Relaxed structures: P63/mmc Nb2AlC(0001) on P63mc AlN(0001)A

4 cells of Nb2AlC(0001) on 4 of AlN(0001)A, with [2-1-10] along [11-20]; the film is strained by +0.2% and +0.2% in the plane and +0.0% along its normal. The learned potential PET-MAD placed the film on the substrate, for up to three pairs of terminations. DFT then relaxed up to 6 Å on each side of the interface, with the rest of the substrate held and the rest of the film rigid, and the same atoms of each slab alone.

The interface (44 Al, 8 C, 36 N and 16 Nb atoms), relaxed in r2SCAN+rVV10:
104
Lattice="6.2031 0 0 -3.1016 5.3721 0 0 0 48" pbc="T T F"
N 1.55 0.866 6.702
N -0.026 3.592 6.702
N 3.122 3.594 6.699
Al -1.552 4.475 7.149
Al 0.213 1.912 7.235
Al 2.885 1.915 7.234
Al 1.548 4.227 7.234
N -0.023 1.776 9.09
N 3.123 1.777 9.088
N -1.551 4.476 9.118
N 1.55 4.501 9.088
Al 1.55 0.866 9.664
Al 4.651 0.894 9.69
Al -0.026 3.595 9.664
Al 3.126 3.595 9.664
N 1.551 0.895 11.561
N 4.652 0.895 11.561
N 0 3.581 11.561
N 3.102 3.581 11.561
Al 0 1.791 12.149
Al 3.102 1.791 12.149
Al -1.551 4.477 12.149
Al 1.551 4.477 12.149
N 0 1.791 14.047
N 3.102 1.791 14.047
N -1.551 4.477 14.047
N 1.551 4.477 14.047
Al 1.551 0.895 14.635
Al 4.652 0.895 14.635
Al 0 3.581 14.635
Al 3.102 3.581 14.635
N 1.551 0.895 16.532
N 4.652 0.895 16.532
N 0 3.581 16.532
N 3.102 3.581 16.532
Al 0 1.791 17.121
Al 3.102 1.791 17.121
Al -1.551 4.477 17.121
Al 1.551 4.477 17.121
N 0 1.791 19.018
N 3.102 1.791 19.018
N -1.551 4.477 19.018
N 1.551 4.477 19.018
Al 1.551 0.895 19.607
Al 4.652 0.895 19.607
Al 0 3.581 19.607
Al 3.102 3.581 19.607
N 1.551 0.895 21.504
N 4.652 0.895 21.504
N 0 3.581 21.504
N 3.102 3.581 21.504
Al 0 1.791 22.093
Al 3.102 1.791 22.093
Al -1.551 4.477 22.093
Al 1.551 4.477 22.093
N 0 1.79 24.005
N 3.101 1.802 23.99
N -1.561 4.47 23.99
N 1.56 4.471 23.99
Al 1.566 0.886 24.56
Al 4.636 0.886 24.559
Al -0.001 3.599 24.559
Al 3.101 3.581 24.62
N 1.571 0.882 26.445
N 4.631 0.884 26.444
N -0.001 3.603 26.444
N 3.099 3.582 26.584
Al 0 1.789 26.88
Al 3.101 1.753 27.149
Al -1.519 4.495 27.149
Al 1.515 4.496 27.146
N 0.001 1.788 28.689
Nb 1.537 0.901 29.762
Nb 4.667 0.899 29.755
Nb 0.002 3.564 29.755
Nb 3.101 3.579 29.78
C 1.556 2.683 31.002
C 4.645 2.688 30.999
C 0 5.37 31.02
C 3.104 5.366 31.002
Nb -0.004 1.791 32.236
Nb 3.101 1.789 32.231
Nb -1.552 4.474 32.23
Nb 1.554 4.473 32.228
Al 1.554 0.891 34.475
Al 4.655 0.891 34.475
Al 0.003 3.577 34.475
Al 3.105 3.577 34.475
Nb 0.003 1.787 36.706
Nb 3.105 1.787 36.706
Nb -1.548 4.473 36.706
Nb 1.554 4.473 36.706
C -1.549 2.682 37.957
C 1.553 2.682 37.957
C -3.099 5.368 37.957
C 0.002 5.368 37.957
Nb 1.553 0.889 39.191
Nb 4.654 0.889 39.191
Nb 0.002 3.575 39.191
Nb 3.103 3.575 39.191
Al 0.008 1.784 41.403
Al 3.11 1.784 41.403
Al -1.543 4.47 41.403
Al 1.559 4.47 41.403

The strained slab of P63/mmc Nb2AlC(0001) alone (8 Al, 8 C and 16 Nb atoms), relaxed in r2SCAN+rVV10:
32
Lattice="6.2031 0 0 -3.1016 5.3721 0 0 0 25.6" pbc="T T F"
Nb 1.544 0.891 6.981
Nb 4.645 0.891 6.981
Nb -0.007 3.577 6.981
Nb 3.094 3.577 6.981
C 1.544 2.682 8.159
C 4.645 2.682 8.159
C -0.007 5.368 8.159
C 3.094 5.368 8.159
Nb -0.009 1.787 9.413
Nb 3.093 1.787 9.413
Nb -1.56 4.473 9.413
Nb 1.542 4.473 9.413
Al 1.547 0.889 11.662
Al 4.648 0.889 11.662
Al -0.004 3.575 11.662
Al 3.098 3.575 11.662
Nb -0.004 1.785 13.893
Nb 3.098 1.785 13.893
Nb -1.555 4.471 13.893
Nb 1.547 4.471 13.893
C 1.546 2.68 15.144
C 4.648 2.68 15.144
C -0.005 5.366 15.144
C 3.097 5.366 15.144
Nb 1.546 0.887 16.378
Nb 4.647 0.887 16.378
Nb -0.005 3.573 16.378
Nb 3.096 3.573 16.378
Al 0.001 1.782 18.589
Al 3.102 1.782 18.589
Al -1.55 4.468 18.589
Al 1.552 4.468 18.589

The interface (44 Al, 8 C, 36 N and 16 Nb atoms), relaxed in r2SCAN+rVV10:
104
Lattice="6.2031 0 0 -3.1016 5.3721 0 0 0 48" pbc="T T F"
Al -1.546 2.681 6.638
N 4.655 1.018 7.481
N -0.107 3.517 7.483
N 3.211 3.513 7.485
N 1.551 0.893 7.721
Al 1.553 4.474 7.885
Al 0.09 1.737 8.241
Al 3.015 1.736 8.24
Al -1.551 4.574 8.24
N 1.552 4.478 9.9
N -0.014 1.797 10.104
N 3.109 1.798 10.104
N -1.55 4.465 10.102
Al 4.65 0.883 10.639
Al 0.013 3.588 10.638
Al 3.09 3.588 10.64
Al 1.548 0.896 10.656
N 1.551 0.895 12.534
N 4.652 0.895 12.534
N 0 3.581 12.534
N 3.102 3.581 12.534
Al 0 1.791 13.122
Al 3.102 1.791 13.122
Al -1.551 4.477 13.122
Al 1.551 4.477 13.122
N 0 1.791 15.019
N 3.102 1.791 15.019
N -1.551 4.477 15.019
N 1.551 4.477 15.019
Al 1.551 0.895 15.608
Al 4.652 0.895 15.608
Al 0 3.581 15.608
Al 3.102 3.581 15.608
N 1.551 0.895 17.505
N 4.652 0.895 17.505
N 0 3.581 17.505
N 3.102 3.581 17.505
Al 0 1.791 18.094
Al 3.102 1.791 18.094
Al -1.551 4.477 18.094
Al 1.551 4.477 18.094
N 0 1.791 19.991
N 3.102 1.791 19.991
N -1.551 4.477 19.991
N 1.551 4.477 19.991
Al 1.551 0.895 20.58
Al 4.652 0.895 20.58
Al 0 3.581 20.58
Al 3.102 3.581 20.58
N 1.551 0.895 22.477
N 4.652 0.895 22.477
N 0 3.581 22.477
N 3.102 3.581 22.477
Al -0.009 1.796 23.071
Al 3.111 1.796 23.071
Al -1.551 4.466 23.071
Al 1.551 4.477 23.061
N 1.551 4.477 24.936
N -0.011 1.797 24.974
N 3.113 1.797 24.974
N -1.55 4.463 24.974
Al 1.551 0.895 25.447
Al 4.653 0.852 25.598
Al 0.038 3.603 25.598
Al 3.064 3.603 25.598
N 1.551 0.895 27.34
N 4.652 0.906 27.467
N -0.009 3.576 27.467
N 3.111 3.576 27.466
Al 0 1.791 27.738
Al 3.102 1.791 27.737
Al -1.551 4.476 27.737
Nb 1.549 0.896 29.845
Nb 4.653 0.858 29.783
Nb 0.033 3.599 29.783
Nb 3.068 3.601 29.781
C 4.649 2.688 30.994
C 1.548 2.702 31.067
C 0.011 5.366 31.065
C 3.087 5.367 31.067
Nb -0.012 1.797 32.279
Nb 3.103 1.796 32.277
Nb -1.555 4.473 32.277
Nb 1.549 4.478 32.306
Al 1.551 0.895 34.525
Al 4.653 0.895 34.525
Al 0.001 3.581 34.525
Al 3.102 3.581 34.525
Nb 0 1.79 36.757
Nb 3.102 1.79 36.757
Nb -1.55 4.477 36.757
Nb 1.551 4.477 36.757
C 0 0 38.008
C 3.101 0 38.008
C -1.551 2.686 38.008
C 1.55 2.686 38.008
Nb 1.55 0.893 39.242
Nb 4.652 0.893 39.242
Nb -0.001 3.579 39.242
Nb 3.101 3.579 39.242
Al 0.005 1.788 41.453
Al 3.107 1.788 41.453
Al -1.546 4.474 41.453
Al 1.556 4.474 41.453

The interface (44 Al, 8 C, 36 N and 16 Nb atoms), relaxed in r2SCAN+rVV10:
104
Lattice="6.2031 0 0 -3.1016 5.3721 0 0 0 48" pbc="T T F"
N 1.55 0.866 6.803
N -0.026 3.592 6.803
N 3.122 3.594 6.8
Al -1.552 4.475 7.25
Al 0.213 1.912 7.336
Al 2.885 1.915 7.335
Al 1.548 4.227 7.335
N -0.023 1.776 9.191
N 3.123 1.777 9.189
N -1.551 4.476 9.219
N 1.55 4.501 9.19
Al 1.55 0.866 9.765
Al 4.651 0.894 9.791
Al -0.026 3.595 9.765
Al 3.126 3.595 9.765
N 1.551 0.895 11.662
N 4.652 0.895 11.662
N 0 3.581 11.662
N 3.102 3.581 11.662
Al 0 1.791 12.25
Al 3.102 1.791 12.25
Al -1.551 4.477 12.25
Al 1.551 4.477 12.25
N 0 1.791 14.148
N 3.102 1.791 14.148
N -1.551 4.477 14.148
N 1.551 4.477 14.148
Al 1.551 0.895 14.736
Al 4.652 0.895 14.736
Al 0 3.581 14.736
Al 3.102 3.581 14.736
N 1.551 0.895 16.634
N 4.652 0.895 16.634
N 0 3.581 16.634
N 3.102 3.581 16.634
Al 0 1.791 17.222
Al 3.102 1.791 17.222
Al -1.551 4.477 17.222
Al 1.551 4.477 17.222
N 0 1.791 19.119
N 3.102 1.791 19.119
N -1.551 4.477 19.119
N 1.551 4.477 19.119
Al 1.551 0.895 19.708
Al 4.652 0.895 19.708
Al 0 3.581 19.708
Al 3.102 3.581 19.708
N 1.551 0.895 21.605
N 4.652 0.895 21.605
N 0 3.581 21.605
N 3.102 3.581 21.605
Al 0 1.791 22.194
Al 3.102 1.791 22.194
Al -1.551 4.477 22.194
Al 1.551 4.477 22.194
N 0.001 1.79 24.089
N 3.101 1.788 24.097
N -1.549 4.479 24.097
N 1.546 4.48 24.095
Al 1.547 0.897 24.681
Al 4.657 0.899 24.677
Al -0.001 3.576 24.677
Al 3.098 3.583 24.669
N 1.539 0.902 26.591
N 4.668 0.907 26.582
N -0.003 3.563 26.582
N 3.093 3.585 26.561
Al 0.001 1.79 27.212
Al 3.106 1.777 27.188
Al -1.539 4.479 27.188
Al 1.527 4.491 27.19
N 0.006 1.79 29.142
Al 4.58 2.733 29.732
Al 0.025 5.362 29.703
Al 1.62 2.737 29.753
Al 3.097 5.291 29.752
Nb 0.011 1.788 31.965
Nb 3.116 1.781 31.972
Nb -1.531 4.476 31.972
Nb 1.559 4.476 31.973
C 1.546 0.902 33.206
C 4.673 0.903 33.208
C 0.007 3.566 33.208
C 3.111 3.58 33.207
Nb 3.104 0.003 34.444
Nb 0.005 0.002 34.453
Nb -1.547 2.688 34.457
Nb 1.555 2.687 34.453
Al 0.005 1.79 36.687
Al 3.107 1.79 36.687
Al -1.545 4.476 36.687
Al 1.556 4.476 36.687
Nb 0.008 0.003 38.921
Nb 3.11 0.003 38.921
Nb -1.542 2.689 38.921
Nb 1.559 2.689 38.921
C 1.56 0.896 40.167
C 4.661 0.896 40.167
C 0.009 3.582 40.167
C 3.111 3.582 40.167
Nb 0.008 1.792 41.336
Nb 3.109 1.792 41.336
Nb -1.543 4.478 41.336
Nb 1.559 4.478 41.336

The strained slab of P63/mmc Nb2AlC(0001) alone (8 Al, 8 C and 16 Nb atoms), relaxed in r2SCAN+rVV10:
32
Lattice="6.2031 0 0 -3.1016 5.3721 0 0 0 25.6" pbc="T T F"
Al -1.544 2.685 7.011
Al 1.557 2.685 7.011
Al -3.095 5.371 7.011
Al 0.007 5.371 7.011
Nb 0.006 1.789 9.217
Nb 3.108 1.789 9.217
Nb -1.544 4.475 9.217
Nb 1.557 4.475 9.217
C 1.555 0.895 10.468
C 4.656 0.895 10.468
C 0.004 3.581 10.468
C 3.106 3.581 10.468
Nb 0.002 0.002 11.715
Nb 3.103 0.002 11.715
Nb -1.549 2.687 11.715
Nb 1.552 2.687 11.715
Al 0.002 1.789 13.939
Al 3.104 1.789 13.939
Al -1.548 4.475 13.939
Al 1.553 4.475 13.939
Nb 0.006 0.002 16.173
Nb 3.107 0.002 16.173
Nb -1.545 2.688 16.173
Nb 1.556 2.688 16.173
C 1.557 0.895 17.419
C 4.658 0.895 17.419
C 0.006 3.581 17.419
C 3.108 3.581 17.419
Nb 0.005 1.791 18.588
Nb 3.106 1.791 18.588
Nb -1.546 4.477 18.588
Nb 1.556 4.477 18.588
